Relaxed crystal structures

Dy2W3O12 (C2/c), relaxed in r2SCAN:
{"group": "C2/c", "cell": {"a": 7.579, "b": 11.283, "c": 11.287, "beta": 109.18}, "sites": [["Dy", "8f", 0.1656, 0.1232, 0.0922], ["W", "4e", 0, 0.8683, 0.25], ["W", "8f", 0.1466, 0.3913, 0.5535], ["O", "8f", 0.0528, 0.2817, 0.441], ["O", "8f", 0.0613, 0.4626, 0.9217], ["O", "8f", 0.1339, 0.0479, 0.458], ["O", "8f", 0.1296, 0.2086, 0.8932], ["O", "8f", 0.1691, 0.0404, 0.7202], ["O", "8f", 0.2239, 0.3172, 0.7017]]}

WMoO6 (P21/c), relaxed in r2SCAN:
{"group": "P2_1/n", "cell": {"a": 7.263, "b": 7.587, "c": 7.813, "beta": 90.55}, "sites": [["W", "4e", 0.2504, 0.0282, 0.2861], ["Mo", "4e", 0.248, 0.0384, 0.7853], ["O", "4e", -0.0021, 0.0371, 0.2158], ["O", "4e", 0.9998, 0.464, 0.2193], ["O", "4e", 0.2843, 0.2612, 0.2758], ["O", "4e", 0.2079, 0.2597, 0.7416], ["O", "4e", 0.2857, 0.0353, 0.0045], ["O", "4e", 0.2861, 0.4971, 0.9959]]}

RbNbWO6 (Ima2), relaxed in r2SCAN:
{"group": "Ima2", "cell": {"a": 7.288, "b": 10.494, "c": 7.332}, "sites": [["Rb", "4b", 0.25, 0.6193, 0], ["W", "4a", 0, 0, 0.0063], ["Nb", "4b", 0.25, 0.2285, 0.2826], ["O", "4b", 0.25, 0.9435, 0.0246], ["O", "4b", 0.25, 0.3126, 0.0342], ["O", "8c", 0.0576, 0.1185, 0.2139], ["O", "8c", 0.059, 0.1247, 0.8453]]}

WMoO6 (Pc), relaxed in r2SCAN:
{"group": "Pc", "cell": {"a": 5.278, "b": 5.199, "c": 7.782, "beta": 91.5}, "sites": [["W", "2a", 0.038, 0.0117, 0.282], ["Mo", "2a", 0.5377, 0.5017, 0.2102], ["O", "2a", 0.0106, 0.0634, 0.504], ["O", "2a", 0.5122, 0.4302, 0.4948], ["O", "2a", 0.2178, 0.2949, 0.222], ["O", "2a", 0.7192, 0.2101, 0.2127], ["O", "2a", 0.7903, 0.716, 0.2761], ["O", "2a", 0.2941, 0.7863, 0.2826]]}

WMoO6 (R3), relaxed in r2SCAN:
{"group": "R3", "cell": {"a": 5.281, "c": 13.378}, "sites": [["W", "3a", 0, 0, 0.021], ["Mo", "3a", 0, 0, 0.5214], ["O", "9b", 0.5638, 0.0008, 0.2496], ["O", "9b", 0.4358, 0.0019, 0.7498]]}

WMoO6 (Pc), no spin, relaxed in r2SCAN:
{"group": "Pc", "cell": {"a": 7.558, "b": 5.28, "c": 5.392, "beta": 90.98}, "sites": [["W", "2a", 0, 0.2415, 0], ["Mo", "2a", 0.4997, 0.2472, 0.029], ["O", "2a", 0.0536, 0.0236, 0.7011], ["O", "2a", 0.2726, 0.3148, 0.9817], ["O", "2a", 0.4884, 0.0425, 0.6857], ["O", "2a", 0.5544, 0.4552, 0.2706], ["O", "2a", 0.7692, 0.1872, 0.9643], ["O", "2a", 0.9921, 0.4827, 0.2353]]}

WMoO6 (P1), no spin, relaxed in r2SCAN:
{"group": "P1", "cell": {"a": 5.395, "b": 5.284, "c": 7.564, "alpha": 89.99, "beta": 90.56, "gamma": 89.95}, "sites": [["W", "1a", 0.041, 0, 0.229], ["Mo", "1a", 0.5418, 0.5004, 0.2285], ["Mo", "1a", 0.0384, 0.0115, 0.7288], ["W", "1a", 0.5375, 0.4884, 0.7291], ["O", "1a", -0.0102, 0.0613, 0.5], ["O", "1a", 0.005, 0.9366, -0.0004], ["O", "1a", 0.4898, 0.4369, 0.4991], ["O", "1a", 0.5045, 0.5618, 0.0002], ["O", "1a", 0.216, 0.2845, 0.2191], ["O", "1a", 0.2183, 0.2833, 0.7816], ["O", "1a", 0.7162, 0.2171, 0.22], ["O", "1a", 0.7191, 0.2151, 0.7825], ["O", "1a", 0.7794, 0.7183, 0.2816], ["O", "1a", 0.7745, 0.7197, 0.7199], ["O", "1a", 0.2811, 0.7817, 0.2828], ["O", "1a", 0.2735, 0.7801, 0.7208]]}

WMoO6 (P1), relaxed in r2SCAN:
{"group": "P1", "cell": {"a": 5.389, "b": 5.282, "c": 7.575, "alpha": 90, "beta": 90.58, "gamma": 89.82}, "sites": [["W", "1a", 0.041, 0, 0.229], ["Mo", "1a", 0.542, 0.5001, 0.2287], ["Mo", "1a", 0.0382, 0.0116, 0.7289], ["W", "1a", 0.5376, 0.4882, 0.729], ["O", "1a", -0.0098, 0.0599, 0.5004], ["O", "1a", 0.0061, 0.9364, 0.0001], ["O", "1a", 0.4906, 0.4366, 0.4996], ["O", "1a", 0.5052, 0.5603, 0.0007], ["O", "1a", 0.2155, 0.2846, 0.2198], ["O", "1a", 0.2181, 0.2831, 0.7815], ["O", "1a", 0.7156, 0.2149, 0.221], ["O", "1a", 0.7187, 0.2133, 0.7829], ["O", "1a", 0.7811, 0.7161, 0.2814], ["O", "1a", 0.7756, 0.7181, 0.7206], ["O", "1a", 0.2824, 0.7815, 0.2832], ["O", "1a", 0.2744, 0.7795, 0.7218]]}

WMoO6 (R3m), relaxed in HSE06:
{"group": "R3m", "cell": {"a": 5.385, "c": 13.353}, "sites": [["W", "3a", 0, 0, 0], ["Mo", "3a", 0, 0, 0.5005], ["O", "9b", 0.1663, 0.8337, 0.561], ["O", "9b", 0.1674, 0.8326, 0.0614]]}

WMoO6 (P3), relaxed in r2SCAN:
{"group": "P3", "cell": {"a": 7.37, "c": 7.628}, "sites": [["W", "3d", 0.4732, 0.0033, 0.272], ["Mo", "3d", 0.5386, -0.0037, 0.7725], ["O", "3d", 0.2165, 0.4257, 0.2672], ["O", "3d", 0.7918, 0.575, 0.2271], ["O", "3d", 0.2062, 0.4214, 0.7268], ["O", "3d", 0.7855, 0.5777, 0.769], ["O", "3d", 0.514, 0.0357, 0.5006], ["O", "3d", 0.4856, 0.9634, -0.0014]]}
